Relaxed crystal structures

Hf2InN (P63/mmc), relaxed in r2SCAN:
{"group": "P6_3/mmc", "cell": {"a": 3.232, "c": 14.799}, "sites": [["Hf", "4f", "1/3", "2/3", 0.5845], ["In", "2c", "1/3", "2/3", 0.25], ["N", "2a", 0, 0, 0]]}

Au2HfIn (Fm-3m), relaxed in r2SCAN:
{"group": "Fm-3m", "cell": {"a": 6.736}, "sites": [["Au", "8c", 0.25, 0.25, 0.25], ["Hf", "4a", 0, 0, 0], ["In", "4b", 0.5, 0.5, 0.5]]}

Au2HfIn (Fm-3m), relaxed in LDA:
{"group": "Fm-3m", "cell": {"a": 6.634}, "sites": [["Au", "8c", 0.25, 0.25, 0.25], ["Hf", "4a", 0, 0, 0], ["In", "4b", 0.5, 0.5, 0.5]]}

Mg3Hf2In3 (Pmmm), relaxed in r2SCAN:
{"group": "Pmmm", "cell": {"a": 4.392, "b": 4.45, "c": 8.616}, "sites": [["Mg", "1a", 0, 0, 0], ["Mg", "2s", 0.5, 0, 0.246], ["Hf", "2r", 0, 0.5, 0.2542], ["In", "1c", 0, 0, 0.5], ["In", "1f", 0.5, 0.5, 0], ["In", "1h", 0.5, 0.5, 0.5]]}

Hf5Re4In (P4/mmm), relaxed in r2SCAN:
{"group": "P4/mmm", "cell": {"a": 3.31, "c": 16.709}, "sites": [["Hf", "1a", 0, 0, 0], ["Hf", "2g", 0, 0, 0.1927], ["Hf", "2g", 0, 0, 0.3806], ["Re", "2h", 0.5, 0.5, 0.0969], ["Re", "2h", 0.5, 0.5, 0.2943], ["In", "1d", 0.5, 0.5, 0.5]]}

Hf3TiIn2C2 (P3m1), relaxed in r2SCAN:
{"group": "P3m1", "cell": {"a": 3.274, "c": 14.627}, "sites": [["Hf", "1a", 0, 0, 0], ["Hf", "1a", 0, 0, 0.3413], ["Hf", "1b", "1/3", "2/3", 0.5092], ["Ti", "1b", "1/3", "2/3", 0.8426], ["In", "1a", 0, 0, 0.6806], ["In", "1b", "1/3", "2/3", 0.1707], ["C", "1c", "2/3", "1/3", 0.425], ["C", "1c", "2/3", "1/3", 0.9156]]}

HfTiInC (P-3m1), relaxed in r2SCAN:
{"group": "P-3m1", "cell": {"a": 3.231, "c": 14.463}, "sites": [["Hf", "2d", "1/3", "2/3", 0.0858], ["Ti", "2d", "1/3", "2/3", 0.4251], ["In", "2d", "1/3", "2/3", 0.7398], ["C", "1a", 0, 0, 0], ["C", "1b", 0, 0, 0.5]]}

Hf3Pd2In3 (P-62m), relaxed in r2SCAN:
{"group": "P-62m", "cell": {"a": 7.45, "c": 3.331}, "sites": [["Hf", "3f", 0.4129, 0, 0], ["Pd", "2d", "1/3", "2/3", 0.5], ["In", "3g", 0.765, 0, 0.5]]}

Mg3Hf2In3 (P4/mmm), relaxed in r2SCAN:
{"group": "P4/mmm", "cell": {"a": 3.124, "c": 18.023}, "sites": [["In", "1a", 0, 0, 0], ["Hf", "2h", 0.5, 0.5, 0.1207], ["In", "2g", 0, 0, 0.2441], ["Mg", "2h", 0.5, 0.5, 0.3695], ["Mg", "1b", 0, 0, 0.5]]}
